Relaxed structures: Sn(100) on ZrSiO4(100) (zircon structure)

The metal film is strained to fit the substrate, and the learned potential PET-MAD placed it. DFT then relaxed the substrate's upper half and the film's two nearest planes, with the rest of the film rigid.

The strained film alone (32 Sn atoms), relaxed in r2SCAN+rVV10:
32
Lattice="0 6.6074 0 -11.9649 0 0 0 0 30.8978" pbc="T T F"
Sn -11.935 1.815 16.448
Sn -5.988 1.714 16.476
Sn -0.003 5.002 16.462
Sn -5.948 5.108 16.47
Sn -2.982 1.731 17.029
Sn -8.959 5.071 17.028
Sn -8.956 1.734 17.173
Sn -2.966 5.037 17.181
Sn -6.06 1.606 19.419
Sn -11.872 1.911 19.402
Sn -0.102 4.877 19.409
Sn -5.905 5.241 19.415
Sn -2.424 0.224 19.647
Sn -3.567 3.279 19.637
Sn -8.434 3.5 19.63
Sn -9.544 6.567 19.649
Sn -8.596 0.302 22.427
Sn -0.37 1.541 22.427
Sn -5.605 1.954 22.427
Sn -9.344 3.193 22.427
Sn -2.614 3.606 22.427
Sn -6.353 4.845 22.427
Sn -11.587 5.258 22.427
Sn -3.361 6.497 22.427
Sn -2.614 0.302 25.361
Sn -6.353 1.541 25.361
Sn -11.587 1.954 25.361
Sn -3.361 3.193 25.361
Sn -8.596 3.606 25.361
Sn -0.37 4.845 25.361
Sn -5.605 5.258 25.361
Sn -9.344 6.497 25.361

The substrate's slab alone (48 O, 12 Si and 12 Zr atoms), relaxed in r2SCAN+rVV10:
72
Lattice="0 6.6074 0 -11.9649 0 0 0 0 30.8978" pbc="T T F"
O -9.466 1.651 5.501
O -3.484 1.651 5.501
O -8.482 4.954 5.5
O -2.5 4.954 5.5
O -7.122 0.46 6.547
O -1.139 0.46 6.547
O -7.123 2.841 6.546
O -1.14 2.841 6.546
O -10.825 3.763 6.546
O -4.843 3.763 6.546
O -10.824 6.144 6.547
O -4.841 6.144 6.547
Si -8.261 1.65 6.563
Si -2.278 1.65 6.563
Si -9.686 4.953 6.563
Si -3.704 4.953 6.563
Zr -11.146 1.65 6.723
Zr -5.164 1.65 6.723
Zr -6.802 4.954 6.722
Zr -0.82 4.954 6.722
O -9.242 1.651 7.91
O -3.259 1.651 7.91
O -8.704 4.954 7.909
O -2.721 4.954 7.909
O -11.629 1.653 8.768
O -5.646 1.653 8.768
O -6.319 4.955 8.768
O -0.337 4.955 8.768
O -7.801 0.434 9.986
O -1.819 0.434 9.986
Zr -9.722 1.652 9.986
Si -6.73 1.652 9.986
Zr -3.739 1.652 9.986
Si -0.748 1.652 9.986
O -7.801 2.87 9.986
O -1.819 2.87 9.986
O -10.146 3.737 9.986
O -4.164 3.737 9.986
Si -11.217 4.956 9.986
Zr -8.226 4.956 9.986
Si -5.235 4.956 9.986
Zr -2.244 4.956 9.986
O -10.146 6.174 9.986
O -4.164 6.174 9.986
O -11.627 1.652 11.204
O -5.645 1.652 11.204
O -6.32 4.956 11.204
O -0.338 4.956 11.204
O -9.241 1.651 12.06
O -3.259 1.651 12.06
O -8.706 4.956 12.06
O -2.724 4.956 12.06
Zr -11.146 1.65 13.249
Zr -5.164 1.65 13.249
Zr -6.801 4.953 13.25
Zr -0.818 4.953 13.25
O -7.123 0.46 13.425
O -1.14 0.46 13.425
Si -8.261 1.65 13.406
Si -2.278 1.65 13.406
O -7.122 2.841 13.423
O -1.14 2.841 13.423
O -10.826 3.764 13.422
O -4.843 3.764 13.422
Si -9.686 4.953 13.407
Si -3.704 4.953 13.407
O -10.823 6.144 13.424
O -4.841 6.144 13.424
O -9.466 1.649 14.469
O -3.484 1.649 14.469
O -8.48 4.951 14.47
O -2.498 4.951 14.47

The strained film alone (32 Sn atoms), relaxed in r2SCAN+rVV10:
32
Lattice="0 6.6074 0 -11.9649 0 0 0 0 30.8978" pbc="T T F"
Sn -1.897 0.457 16.574
Sn -7.466 0.617 16.579
Sn -10.871 2.109 16.574
Sn -4.475 2.269 16.579
Sn -7.88 3.761 16.574
Sn -1.483 3.921 16.579
Sn -4.889 5.413 16.574
Sn -10.457 5.572 16.579
Sn -7.994 0.38 19.459
Sn -1.378 0.695 19.457
Sn -5.002 2.032 19.459
Sn -10.351 2.347 19.457
Sn -2.011 3.684 19.459
Sn -7.36 3.999 19.457
Sn -10.985 5.335 19.459
Sn -4.369 5.651 19.457
Sn -2.066 0.328 22.35
Sn -7.301 0.741 22.35
Sn -11.04 1.98 22.35
Sn -4.31 2.393 22.35
Sn -8.049 3.632 22.35
Sn -1.318 4.045 22.35
Sn -5.057 5.284 22.35
Sn -10.292 5.697 22.35
Sn -8.049 0.328 25.283
Sn -1.318 0.741 25.283
Sn -5.057 1.98 25.283
Sn -10.292 2.393 25.283
Sn -2.066 3.632 25.283
Sn -7.301 4.045 25.283
Sn -11.04 5.284 25.283
Sn -4.31 5.697 25.283
